Relaxed surfaces of La2Ti2O7 (Cmc21)

Miller indices refer to the conventional cell with roughly a = 3.9 Å, b = 25.6 Å, c = 5.6 Å. A slab's termination, or an adsorbate's site, needn't be the most stable one. Unless it was free, the lattice is the bulk crystal's, which may come from another functional.

A (010) slab (4 La, 14 O and 4 Ti atoms), relaxed in r2SCAN:
22
Lattice="3.9082 0 0 0 5.5821 0 0 0 26.874" pbc="T T F"
O 0 4.531 7.895
O 0 1.825 8.277
La 1.954 3.279 8.634
Ti 0 0.276 9.133
O 1.954 0.037 9.485
O 0 3.852 10.498
O 0 1.034 11.05
Ti 0 2.756 11.937
La 1.954 5.553 12.042
O 1.954 2.65 12.162
O 0 4.269 13.184
O 0 1.478 13.69
O 1.954 5.441 14.712
La 1.954 2.762 14.832
Ti 0 5.547 14.937
O 0 3.825 15.824
O 0 1.061 16.376
O 1.954 2.829 17.389
Ti 0 3.067 17.741
La 1.954 0.488 18.24
O 0 4.616 18.597
O 0 1.74 18.979
